Relaxed surfaces of CaIn2Se4 (Fddd)

Miller indices refer to the conventional cell with roughly a = 13.3 Å, b = 21.1 Å, c = 21.2 Å. A slab's termination, or an adsorbate's site, needn't be the most stable one. Unless it was free, the lattice is the bulk crystal's, which may come from another functional.

A (011) slab (16 Ca, 32 In and 64 Se atoms), relaxed in r2SCAN+rVV10 with the first 40 atoms held:
112
Lattice="13.4745 0 0 0 15.1194 0 0 0 29.1991" pbc="T T F"
In 4.576 3.395 11.883
In 2.161 10.954 11.883
In 11.803 4.049 12.543
In 8.409 11.609 12.543
Ca 1.684 0.449 12.704
Ca 8.422 0.449 12.704
Ca 5.053 8.009 12.704
Ca 11.79 8.009 12.704
In 8.409 4.41 12.866
In 11.803 11.969 12.866
In 2.161 5.064 13.525
In 4.576 12.624 13.525
Se 3.387 2.843 14.13
Se 10.087 2.844 14.103
Se 13.217 5.62 14.117
Se 6.549 5.668 14.072
Se 3.35 10.403 14.13
Se 10.125 10.403 14.103
Se 0.188 13.227 14.072
Se 6.995 13.18 14.117
Se 6.756 1.888 15.074
Se 13.456 1.916 15.074
Se 10.364 6.637 15.117
Se 3.557 6.682 15.069
Se 13.456 9.448 15.074
Se 6.755 9.476 15.074
Se 3.18 14.241 15.069
Se 9.848 14.197 15.117
In 7.945 7.239 15.663
In 12.267 14.798 15.663
In 5.04 0.349 16.306
In 1.697 7.909 16.306
Ca 5.053 4.338 16.438
Ca 1.684 11.898 16.438
Ca 11.79 4.248 16.529
Ca 8.422 11.808 16.529
In 8.434 0.678 16.661
In 11.777 8.238 16.661
In 1.208 1.348 17.304
In 5.53 8.908 17.304
Se 7.142 2.021 7.415
Se 13.07 9.581 7.415
Se 0.44 1.99 7.486
Se 2.838 6.485 7.462
Se 9.468 6.695 7.53
Se 6.298 9.55 7.486
Se 3.899 14.045 7.462
Se 10.744 14.255 7.53
In 1.884 0.098 8.498
In 4.853 7.658 8.498
In 8.746 0.314 8.607
In 11.465 7.873 8.607
In 5.393 0.665 8.749
In 1.344 8.225 8.749
In 12.15 0.87 9.085
Ca 8.471 4.343 9.142
In 8.062 8.43 9.085
Ca 11.74 11.902 9.142
Ca 1.504 4.231 9.332
Ca 5.234 11.791 9.332
Se 3.427 1.815 10.084
Se 13.248 6.634 10.125
Se 3.31 9.375 10.084
Se 6.964 14.194 10.125
Se 10.067 1.942 10.205
Se 6.526 6.566 10.16
Se 10.144 9.502 10.205
Se 0.211 14.126 10.16
Se 7.007 2.813 11.313
Se 3.341 5.63 11.294
Se 13.205 10.372 11.313
Se 3.396 13.189 11.294
Se 0.149 2.688 11.368
Se 10.096 5.69 11.36
Se 6.588 10.248 11.368
Se 10.116 13.25 11.36
Se 3.633 1.977 17.825
Se 0.054 6.617 17.832
Se 3.104 9.537 17.825
Se 6.683 14.177 17.832
Se 10.257 1.991 17.892
Se 6.719 6.647 17.867
Se 9.955 9.55 17.892
Se 0.018 14.206 17.867
Se 6.666 2.852 18.885
Se 0.071 10.412 18.885
Se 10.41 5.666 18.983
Se 9.802 13.226 18.983
Se 3.544 5.715 19.114
Se 3.193 13.274 19.114
Se 0.103 2.813 19.226
Se 6.635 10.373 19.226
Ca 11.651 0.383 19.917
Ca 8.561 7.943 19.917
Ca 5.075 0.477 20.011
In 8.83 3.783 20.001
Ca 1.662 8.037 20.011
In 11.382 11.342 20.001
In 2.049 4.069 20.491
In 5.413 4.485 20.547
In 4.689 11.628 20.491
In 1.324 12.045 20.547
In 12.003 4.549 20.709
In 8.209 12.109 20.709
Se 7.477 5.593 21.552
Se 12.735 13.153 21.552
Se 10.516 2.688 21.704
Se 9.696 10.248 21.704
Se 3.86 2.746 21.776
Se 0.5 5.754 21.802
Se 2.878 10.306 21.776
Se 6.237 13.314 21.802

A (121) slab (24 Ca, 48 In and 96 Se atoms), relaxed in r2SCAN+rVV10 with the first 56 atoms held:
168
Lattice="12.7134 0 0 1.5678 31.1725 0 0 0 25.7366" pbc="T T F"
Se 1.001 3.162 11.425
Se 7.354 3.176 11.439
Se 1.785 18.78 11.396
Se 8.145 18.792 11.411
Se 10.926 5.948 11.508
Se 4.604 5.993 11.468
Se 5.388 21.623 11.515
Se 11.709 21.579 11.557
In 8.463 5.484 11.968
In 6.709 13.212 12.044
Se 9.345 13.188 12.02
In 13.066 13.212 12.044
In 9.246 21.085 11.985
Se 10.168 28.818 11.982
In 12.803 28.847 11.983
Se 3.811 28.861 12.029
In 6.446 28.862 12
Se 2.988 13.234 12.069
Se 5.589 0.179 12.361
Se 11.913 0.161 12.377
Se 6.376 15.777 12.377
Se 12.694 15.763 12.39
In 2.634 4.826 12.594
In 3.418 20.412 12.594
Ca 12.321 8.383 12.821
Ca 9.535 16.176 12.821
Ca 8.751 0.633 12.868
Ca 2.394 0.677 12.915
Ca 5.965 8.426 12.868
Ca 3.178 16.22 12.868
Ca 13.105 24.013 12.868
Ca 6.749 24.056 12.915
In 12.082 4.234 13.143
In 12.866 19.82 13.143
Se 3.59 24.469 13.347
Se 2.803 8.899 13.36
Se 9.127 8.881 13.376
Se 9.907 24.456 13.359
In 9.837 11.37 13.737
Se 12.473 11.371 13.708
In 3.218 27.021 13.693
Se 6.938 27.044 13.716
In 9.574 27.02 13.693
Se 13.295 26.999 13.668
In 6.253 3.576 13.768
In 3.481 11.386 13.753
Se 6.116 11.414 13.755
In 7.037 19.147 13.752
Se 3.79 3.112 14.229
Se 10.896 18.61 14.222
Se 4.574 18.653 14.18
Se 10.112 3.067 14.269
Se 1.001 5.898 14.312
Se 7.361 5.884 14.298
Se 8.138 21.44 14.325
Se 1.785 21.453 14.341
Se 11.334 7.135 7.51
Se 4.86 7.191 7.525
Se 5.604 22.784 7.529
Se 12.026 22.822 7.461
Se 8.385 10.117 7.636
Se 9.064 25.726 7.59
Se 2.187 9.964 7.93
Se 2.914 25.531 7.863
Se 5.484 1.799 8.044
Se 2.581 4.455 8.046
Se 8.483 4.481 8.007
Se 6.529 17.446 8.027
Se 12.881 17.5 8.076
Se 3.454 20.043 8.12
Se 11.788 2.028 8.206
Se 9.751 20.049 8.282
In 2.98 2.093 8.524
In 6.279 9.052 8.542
In 9.242 2.252 8.594
In 6.981 24.672 8.559
In 2.669 17.794 8.685
In 9.016 17.753 8.675
In 12.83 8.845 8.774
In 13.555 24.47 8.772
Ca 5.757 4.708 9.036
Ca 12.58 4.845 9.136
In 9.61 8.216 9.068
Ca 6.499 20.366 9.056
Ca 12.994 20.463 9.05
In 10.32 23.883 9.055
Ca 9.627 12.293 9.308
Ca 3.81 27.822 9.328
Ca 10.245 27.895 9.267
Ca 3.203 12.256 9.363
Se 6.338 13.084 9.438
Se 12.728 13.086 9.427
Se 7.056 28.66 9.45
Se 13.395 28.71 9.413
In 3.414 7.906 9.588
In 4.123 23.476 9.579
Se 10.278 31.147 9.645
Se 9.691 15.518 9.687
Se 3.322 15.571 9.741
Se 3.851 31.112 9.655
In 6.079 0.043 9.789
In 12.366 0.107 9.8
In 5.958 15.675 9.774
In 12.33 15.677 9.779
Se 7.533 7.312 10.333
Se 11.078 9.926 10.44
Se 8.282 22.928 10.354
Se 11.807 25.573 10.416
Se 1.155 7.158 10.544
Se 4.841 9.965 10.518
Se 1.855 22.743 10.517
Se 5.531 25.56 10.516
Se 0.847 1.902 15.193
Se 10.753 14.672 15.221
Se 1.715 17.489 15.22
Se 11.443 30.267 15.219
Se 4.477 14.659 15.321
Se 5.206 30.306 15.296
Se 7.183 1.748 15.404
Se 8.002 17.304 15.382
In 2.35 8.953 15.937
In 8.637 9.017 15.948
In 3.953 24.555 15.958
In 10.326 24.557 15.963
Se 6.592 24.715 16.049
Se 12.961 24.662 15.996
In 11.302 1.154 16.149
Se 6.006 9.085 16.091
Se 12.432 9.121 16.082
In 12.161 16.756 16.158
Se 2.888 11.522 16.323
Se 9.227 11.572 16.287
Se 3.556 27.146 16.31
Se 9.946 27.148 16.299
Ca 12.473 12.41 16.409
Ca 6.657 27.939 16.428
Ca 13.081 27.976 16.373
Ca 6.038 12.337 16.469
Ca 2.136 4.215 16.6
In 5.106 0.844 16.668
Ca 8.959 4.352 16.701
In 5.963 16.349 16.682
Ca 3.29 19.77 16.686
Ca 9.785 19.867 16.68
In 1.885 0.215 16.962
In 2.728 15.762 16.964
In 5.474 6.808 17.142
In 13.614 22.438 17.052
In 7.268 22.479 17.062
In 8.436 0.008 17.195
In 11.736 6.967 17.213
In 9.303 15.56 17.177
Se 2.928 7.032 17.531
Se 6.533 20.183 17.455
Se 12.83 20.19 17.617
Se 6.233 4.579 17.73
Se 12.135 4.605 17.691
Se 9.232 7.26 17.693
Se 3.403 22.732 17.661
Se 9.755 22.787 17.709
Se 14.096 30.268 17.807
Se 13.37 14.701 17.873
Se 7.22 14.507 18.146
Se 7.899 30.115 18.101
Se 3.382 1.925 18.227
Se 9.856 1.869 18.211
Se 10.68 17.448 18.207
Se 4.258 17.41 18.276

A (011) slab (16 Ca, 32 In and 64 Se atoms), relaxed in r2SCAN+rVV10 with the first 48 atoms held:
112
Lattice="13.4745 0 0 0 15.1194 0 0 0 30.1372" pbc="T T F"
In 4.576 3.138 11.883
In 2.161 10.697 11.883
In 11.803 3.792 12.543
In 8.409 11.352 12.543
Ca 1.684 0.193 12.704
Ca 8.422 0.193 12.704
Ca 5.053 7.752 12.704
Ca 11.79 7.752 12.704
In 8.409 4.153 12.866
In 11.803 11.713 12.866
In 2.161 4.807 13.525
In 4.576 12.367 13.525
Se 3.387 2.587 14.13
Se 10.087 2.587 14.103
Se 6.549 5.411 14.072
Se 13.217 5.364 14.117
Se 3.35 10.146 14.13
Se 10.125 10.146 14.103
Se 6.995 12.923 14.117
Se 0.188 12.97 14.072
Se 6.756 1.632 15.074
Se 13.456 1.659 15.074
Se 3.557 6.425 15.069
Se 10.364 6.381 15.117
Se 6.755 9.219 15.074
Se 13.456 9.191 15.074
Se 9.848 13.94 15.117
Se 3.18 13.985 15.069
In 7.945 6.982 15.663
In 12.267 14.541 15.663
In 5.04 0.092 16.306
In 1.697 7.652 16.306
Ca 5.053 4.082 16.438
Ca 1.684 11.641 16.438
Ca 11.79 3.992 16.529
Ca 8.422 11.551 16.529
In 8.434 0.421 16.661
In 11.777 7.981 16.661
In 1.208 1.092 17.304
In 5.53 8.651 17.304
Se 10.294 1.648 17.898
Se 3.627 1.693 17.85
Se 0.019 6.442 17.893
Se 6.719 6.414 17.893
Se 9.918 9.208 17.898
Se 3.111 9.252 17.85
Se 0.018 13.974 17.893
Se 6.718 14.001 17.893
Se 7.152 1.734 7.441
Se 13.126 9.464 7.449
Se 3.856 13.836 7.433
Se 0.392 1.777 7.51
Se 2.795 6.295 7.484
Se 6.296 9.408 7.524
Se 10.715 13.953 7.501
In 11.279 7.286 8.166
In 4.841 7.441 8.439
In 1.847 15.008 8.499
In 8.732 15.092 8.625
In 5.364 0.407 8.769
In 1.219 8.017 8.809
In 12.121 0.553 9.036
Ca 11.78 11.523 9.086
Ca 8.402 3.849 9.249
Ca 5.04 11.596 9.242
Ca 1.439 4.123 9.401
In 7.79 8.733 9.571
Se 6.696 6.351 9.943
Se 3.414 1.581 10.081
Se 3.322 9.101 10.124
Se 10.205 9.17 10.111
Se 0.202 13.864 10.149
Se 6.913 13.89 10.113
Se 10.062 1.592 10.242
Se 13.277 6.415 10.252
Se 3.421 5.394 11.316
Se 10.074 5.376 11.289
Se 13.201 10.118 11.337
Se 3.371 12.958 11.311
Se 0.168 2.444 11.39
Se 6.992 2.495 11.367
Se 6.453 10.1 11.432
Se 10.094 12.98 11.359
Se 10.193 5.34 18.905
Se 0.035 10.226 18.932
Se 9.873 13.044 18.999
Se 13.458 2.633 19.051
Se 6.582 2.674 19.078
Se 3.224 13.026 19.075
Se 6.69 10.189 19.16
Se 3.475 5.55 19.322
In 9.042 3.11 19.637
Ca 11.809 0.2 20.012
Ca 8.673 7.753 20.017
Ca 4.983 0.221 20.066
Ca 1.577 7.85 20.08
In 11.452 11.257 20.142
In 4.734 11.379 20.45
In 1.756 3.904 20.485
In 1.381 11.826 20.549
In 5.307 4.249 20.738
In 8.23 11.949 20.69
In 11.223 4.85 21.295
Se 12.87 13.012 21.644
Se 10.391 2.378 21.719
Se 3.623 2.535 21.781
Se 0.188 5.602 21.811
Se 6.937 6.144 21.75
Se 2.925 10.09 21.776
Se 9.726 10.143 21.751
Se 6.226 13.097 21.792
Se 9.171 6.136 22.63

A (010) slab (8 Ca, 16 In and 32 Se atoms), relaxed in r2SCAN+rVV10 with the first 12 atoms held:
56
Lattice="12.7134 0 0 -5.5728 11.4269 0 0 0 25.684" pbc="T T F"
Se 6.376 0.009 12.149
Se 3.587 5.725 12.129
Se 9.91 5.701 12.129
Se 7.121 11.418 12.149
Ca 9.535 0 12.746
Ca 3.178 0 12.81
Ca 6.749 5.713 12.81
Ca 0.392 5.713 12.874
Se 1.785 2.878 13.471
Se 8.145 2.877 13.491
Se -1.001 8.549 13.471
Se 5.352 8.55 13.491
Se 6.611 0.022 8.084
Se 3.319 5.639 8.119
Se -2.535 5.788 8.119
Se 6.886 11.405 8.084
Ca 9.535 0 8.195
Ca 0.392 5.713 8.156
In 9.145 4.331 10.042
In 4.352 7.096 10.042
In -0.412 1.56 10.145
Se 3.379 1.596 10.121
In 5.981 1.637 10.115
Se 6.565 4.118 10.071
Se 6.932 7.309 10.071
Se -2.595 9.831 10.121
In 7.516 9.79 10.115
In 1.196 9.867 10.145
In 2.959 4.068 10.234
In -2.175 7.359 10.234
Se 9.69 1.818 10.302
Se 0.291 4.003 10.344
Se 0.493 7.424 10.344
Se 3.807 9.609 10.302
Se 4.741 0.952 15.255
Se 5.261 4.878 15.33
Se 8.236 6.549 15.33
Se -3.957 10.475 15.255
In 9.349 4.127 15.414
In 4.148 7.3 15.414
Se 10.891 0.86 15.5
In 0.143 2.486 15.503
In 3.366 3.187 15.475
In -2.582 8.24 15.475
In 0.641 8.941 15.503
Se 2.606 10.567 15.5
In 7.238 1.555 15.557
Se -0.961 4.839 15.556
Se 1.745 6.588 15.556
In 6.259 9.872 15.557
Ca 3.178 0 17.365
Se 1.875 2.602 17.527
Se 8.083 3.093 17.511
Ca 6.749 5.713 17.517
Se 5.415 8.334 17.511
Se -1.091 8.825 17.527

A (131) slab (16 Ca, 32 In and 64 Se atoms), relaxed in r2SCAN+rVV10 with the first 39 atoms held:
112
Lattice="12.7134 0 0 -2.0025 20.1531 0 0 0 27.9372" pbc="T T F"
In 2.634 1.417 12.005
In 12.082 0.73 12.43
Ca -0.392 4.863 12.915
In 4.251 20.118 12.917
Ca 5.965 4.897 12.969
Se 9.345 9.733 13.055
In 0.353 9.752 13.083
Se 2.988 9.768 13.112
In 6.709 9.752 13.083
Se 8.109 19.521 13.31
Se 1.788 19.573 13.28
Se 2.803 5.266 13.542
Se 1.785 15.34 13.52
Se 8.145 15.349 13.538
Se 9.127 5.245 13.555
Se 1.001 2.138 13.898
Se 7.361 2.126 13.882
Se -0.02 12.188 13.914
Se 6.376 12.204 13.904
Se -1.004 18.056 14.218
Se 5.388 18.107 14.185
Se -0.241 7.624 14.361
In 3.481 7.63 14.408
In 9.837 7.618 14.389
Se 6.116 7.658 14.415
Ca 9.535 12.51 14.417
Ca 3.178 12.544 14.472
In 9.246 17.489 14.543
In 3.418 16.711 15.011
In 0.153 16.024 15.435
In 7.037 15.247 15.903
Ca 2.394 0.038 15.974
Ca 8.751 0.072 16.029
Se 12.17 4.924 16.031
In 2.092 4.952 16.038
Se 5.814 4.958 16.085
In 8.449 4.964 16.057
Se 4.574 14.679 16.228
Se 10.896 14.628 16.261
Se 4.674 4.93 7.42
Se 11.363 4.703 7.539
Se 1.904 7.927 8.081
Se 8.368 7.603 8.199
In 6.225 6.37 8.791
In 0.254 6.323 8.948
Ca 12.456 2.443 9.005
In 9.641 5.542 9.284
In 3.719 4.648 9.77
Se 6.466 14.705 9.984
Se 0.116 14.764 10.049
Se 7.585 4.288 10.187
Ca 3.133 9.317 10.204
Ca 9.658 9.405 10.23
Se 1.006 0.07 10.432
Se 1.256 4.312 10.401
Se 6.32 10.127 10.508
Se -0.018 10.177 10.509
Se 3.348 17.236 10.542
Se 5.376 20.034 10.546
In 8.96 14.868 10.65
Se 9.666 17.216 10.643
In 2.639 14.893 10.657
Se 4.745 6.825 10.918
Se 11.184 6.891 10.887
Se 4.693 2.695 11.19
Se 9.653 12.494 11.229
Se 10.833 2.741 11.284
Se 3.288 12.515 11.276
In 5.924 12.599 11.332
In 8.329 2.089 11.444
In -0.42 12.63 11.354
Ca 6.601 17.437 11.48
Ca 0.324 17.457 11.544
Se 10.769 10.599 16.482
Se 5.702 0.372 16.645
Se 11.903 0.386 16.614
Se 4.481 10.505 16.586
Se 1.77 17.491 16.843
Se 9.143 7.37 16.916
Se 8.12 17.373 16.88
Se 2.777 7.316 16.955
Se 1.752 13.316 17.017
Se 7.98 13.088 17.127
Se 2.711 2.765 17.155
Ca 6.087 8.034 17.239
Ca -0.265 8.158 17.189
In 5.378 2.813 17.447
In 11.525 2.842 17.473
Se 8.921 2.899 17.451
In -0.549 12.499 17.795
In 5.974 11.865 18.261
In 2.712 11.266 18.404
In 9.333 11.055 18.585
Ca 9.504 15.275 18.848
Ca 3.449 15.182 19.005
Se 0.193 19.843 18.998
Se 0.626 10.091 19.111
In 6.121 0.011 19.222
Se 8.729 0.07 19.227
In 10.245 20.057 19.158
Se 7.264 9.81 19.34
Se 6.549 15.453 19.753
In 1.114 17.603 19.77
In 7.218 17.821 19.771
Ca 2.482 2.304 19.912
Se 10.674 12.755 19.939
Se 5.404 2.427 20.04
Se 12.272 2.429 19.968
Se 4.277 12.545 20.05
Se 0.54 15.262 20.047
Se 9.743 17.911 20.45
Se 3.552 18.013 20.481

A (010) slab (16 Ca, 32 In and 64 Se atoms), relaxed in r2SCAN+rVV10 with the first 24 atoms held:
112
Lattice="13.4745 0 0 0 21.5629 0 0 0 25.7482" pbc="T T F"
Se 6.719 0.012 12.213
Se 3.387 5.379 12.213
Se 10.087 5.398 12.193
Se 6.756 10.774 12.193
Se 13.456 10.793 12.213
Se 3.35 16.18 12.193
Se 10.124 16.161 12.213
Se 0.019 21.555 12.193
Ca 5.053 2.695 12.81
Ca 11.79 13.477 12.81
Ca 11.79 2.695 12.938
Ca 1.684 8.086 12.874
Ca 8.422 8.086 12.874
Ca 5.053 13.477 12.938
Ca 1.684 18.868 12.874
Ca 8.422 18.868 12.874
Se 10.124 0.012 13.535
Se 13.456 5.379 13.535
Se 3.387 10.793 13.535
Se 6.719 16.161 13.535
Se 6.756 5.398 13.555
Se 10.087 10.774 13.555
Se 0.019 16.18 13.555
Se 3.35 21.555 13.555
Se 6.839 0.135 8.136
Se 6.513 11.067 8.118
Ca 5.062 13.607 8.149
Se 10.335 15.893 8.117
Se 10.061 5.408 8.163
Se 3.116 5.61 8.185
Se 13.395 10.679 8.154
Ca 11.741 13.331 8.189
Se 3.47 16.218 8.192
Ca 1.831 18.979 8.185
Se 0.229 21.364 8.228
Ca 1.492 7.986 8.303
Se 9.748 8.776 9.935
In 8.399 5.305 10.119
In 11.682 5.333 10.101
In 8.298 10.878 10.102
Se 7.101 18.133 10.115
In 5.819 20.428 10.056
In 11.827 21.399 10.129
In 7.867 1.363 10.151
Se 3.655 1.991 10.153
In 2.22 4.145 10.2
In 4.566 6.493 10.187
Se 6.881 7.486 10.219
In 1.188 11.768 10.194
Se 13.416 14.106 10.248
In 8.989 15.024 10.201
In 1.782 15.86 10.208
In 11.21 17.387 10.161
Se 0.256 17.976 10.245
Se 9.995 19.618 10.184
In 1.76 0.341 10.3
Se 10.364 1.972 10.318
Se 13.301 3.328 10.319
Se 6.522 3.597 10.308
Se 3.158 8.878 10.348
In 5.085 10.52 10.26
Se 10.152 12.649 10.338
Se 3.542 12.72 10.313
In 12.09 9.567 10.379
Se 6.526 14.334 10.352
In 5.142 16.635 10.416
Se 3.335 19.667 10.394
Se 13.413 7.303 10.485
Se 13.413 8.87 15.263
In 5.142 21.101 15.332
Se 6.526 1.839 15.396
Se 3.542 3.452 15.435
Se 10.152 3.523 15.41
In 12.09 6.605 15.369
Se 3.158 7.294 15.4
Se 6.522 12.575 15.441
Se 13.301 12.844 15.429
Se 10.364 14.2 15.43
In 1.76 15.831 15.448
Se 3.335 18.068 15.354
In 1.782 0.313 15.54
In 8.989 1.149 15.547
Se 13.416 2.066 15.5
In 5.085 5.652 15.488
Se 6.881 8.686 15.53
In 2.22 12.027 15.548
Se 0.256 19.759 15.504
In 1.188 4.404 15.555
In 8.298 5.294 15.646
In 4.566 9.68 15.561
In 11.682 10.839 15.647
In 8.399 10.867 15.63
Se 3.655 14.181 15.595
In 7.867 14.809 15.597
In 11.827 16.336 15.62
Se 9.995 18.117 15.564
Se 7.101 19.602 15.633
In 11.21 20.348 15.588
In 5.819 17.307 15.692
Se 9.748 7.397 15.814
Ca 1.492 8.186 17.445
Se 0.229 16.372 17.52
Se 10.335 0.279 17.632
Ca 5.062 2.565 17.599
Ca 11.741 2.841 17.559
Se 6.513 5.106 17.63
Se 13.395 5.493 17.594
Se 3.116 10.562 17.563
Se 10.061 10.764 17.585
Se 6.839 16.037 17.612
Ca 1.831 18.756 17.564
Se 3.47 21.517 17.556
